Relaxed structures from a DFT study of gaseous SiCl4(PMe3); name: tetrachloro(trimethylphosphine)silicon

They can include metastable forms and fragments. An ion may have rearranged or come apart. Learned potentials proposed many of the starting structures.

The neutral form of SiCl4(PMe3) (3 C, 4 Cl, 9 H, 1 P and 1 Si atoms, singlet), relaxed in ωB97X-D3(BJ):
18
pbc="F F F"
Si 0.719 -1.788 0.99
Cl 1.419 -3.523 1.952
Cl 2.612 -1.207 0.304
Cl -0.049 -0.929 2.74
Cl -0.569 -2.822 -0.298
C 0.263 0.182 -1.871
P -0.067 0.167 -0.093
C 0.677 1.686 0.547
C -1.854 0.403 0.066
H -0.119 1.107 -2.326
H -0.224 -0.686 -2.335
H 1.347 0.108 -2.037
H 1.766 1.637 0.415
H 0.279 2.563 0.016
H 0.455 1.772 1.619
H -2.371 -0.463 -0.369
H -2.168 1.321 -0.452
H -2.114 0.472 1.131

The cation of SiCl4(PMe3) (3 C, 4 Cl, 9 H, 1 P and 1 Si atoms, charge +1, doublet), relaxed in ωB97X-D3(BJ):
18
pbc="F F F"
Si 0.981 -2.417 1.353
Cl 1.644 -4.053 2.27
Cl 2.501 -1.419 0.453
Cl 0.102 -1.15 2.671
Cl -0.388 -2.883 -0.07
C 0.228 0.291 -1.99
P -0.186 0.462 -0.258
C 0.646 1.855 0.494
C -1.955 0.518 0.004
H -0.128 1.181 -2.536
H -0.255 -0.608 -2.398
H 1.318 0.203 -2.101
H 1.732 1.75 0.363
H 0.304 2.785 0.01
H 0.409 1.89 1.567
H -2.42 -0.381 -0.424
H -2.365 1.416 -0.489
H -2.166 0.562 1.082

The anion of SiCl4(PMe3) (3 C, 4 Cl, 9 H, 1 P and 1 Si atoms, charge -1, doublet), relaxed in ωB97X-D3(BJ):
18
pbc="F F F"
Si 0.572 -1.632 1.489
Cl 1.13 -3.272 2.813
Cl 2.523 -0.447 1.771
Cl -0.559 -0.511 2.925
Cl -1.262 -2.713 0.562
C 0.589 -0.404 -1.751
P -0.037 0.142 -0.134
C 0.67 1.809 0.062
C -1.794 0.505 -0.446
H 0.368 0.319 -2.552
H 0.128 -1.376 -1.981
H 1.676 -0.548 -1.667
H 1.764 1.726 0.117
H 0.374 2.477 -0.763
H 0.318 2.221 1.02
H -2.308 -0.434 -0.692
H -1.921 1.24 -1.258
H -2.232 0.898 0.484

The neutral form of SiCl3(PMe3) (3 C, 3 Cl, 9 H, 1 P and 1 Si atoms, doublet), relaxed in ωB97X-D3(BJ):
17
pbc="F F F"
Si 0.129 0.986 -2.039
Cl -1.563 2.127 -1.577
Cl 0.25 1.271 -4.135
Cl 1.795 2.078 -1.397
C -0.082 0.883 1.636
P -0.006 -0.071 0.094
C 1.415 -1.176 0.277
C -1.467 -1.137 0.11
H -0.964 1.539 1.598
H -0.143 0.229 2.52
H 0.815 1.514 1.702
H 2.332 -0.571 0.319
H 1.474 -1.836 -0.6
H 1.332 -1.784 1.19
H -1.509 -1.744 1.026
H -2.366 -0.507 0.044
H -1.441 -1.798 -0.768

The cation of SiCl3(PMe3) (3 C, 3 Cl, 9 H, 1 P and 1 Si atoms, charge +1, singlet), relaxed in ωB97X-D3(BJ):
17
pbc="F F F"
Si 0.018 -2.095 0.152
Cl -0.042 -2.778 -1.731
Cl -1.614 -2.58 1.21
Cl 1.724 -2.558 1.095
C 1.431 0.68 -0.954
P -0.001 0.151 -0.011
C 0.056 0.855 1.639
C -1.506 0.663 -0.844
H 1.396 0.235 -1.959
H 1.432 1.777 -1.039
H 2.349 0.352 -0.445
H 0.975 0.528 2.147
H -0.817 0.516 2.215
H 0.047 1.954 1.572
H -1.526 1.759 -0.93
H -1.541 0.217 -1.849
H -2.38 0.325 -0.268

The anion of SiCl3(PMe3) (3 C, 3 Cl, 9 H, 1 P and 1 Si atoms, charge -1, singlet), relaxed in ωB97X-D3(BJ):
17
pbc="F F F"
Si 2.497 -2.317 -1.758
Cl 1.598 -1.145 -3.368
Cl 3.19 -0.627 -0.552
Cl 0.64 -2.691 -0.641
C -2.129 -0.049 0.528
P -0.922 1.312 0.817
C 0.332 0.403 1.805
C -0.089 1.333 -0.819
H -2.9 0.289 -0.182
H -1.635 -0.946 0.123
H -2.63 -0.306 1.475
H -0.079 0.181 2.803
H 1.223 1.036 1.935
H 0.642 -0.532 1.315
H 0.228 0.33 -1.141
H -0.771 1.757 -1.572
H 0.805 1.973 -0.768
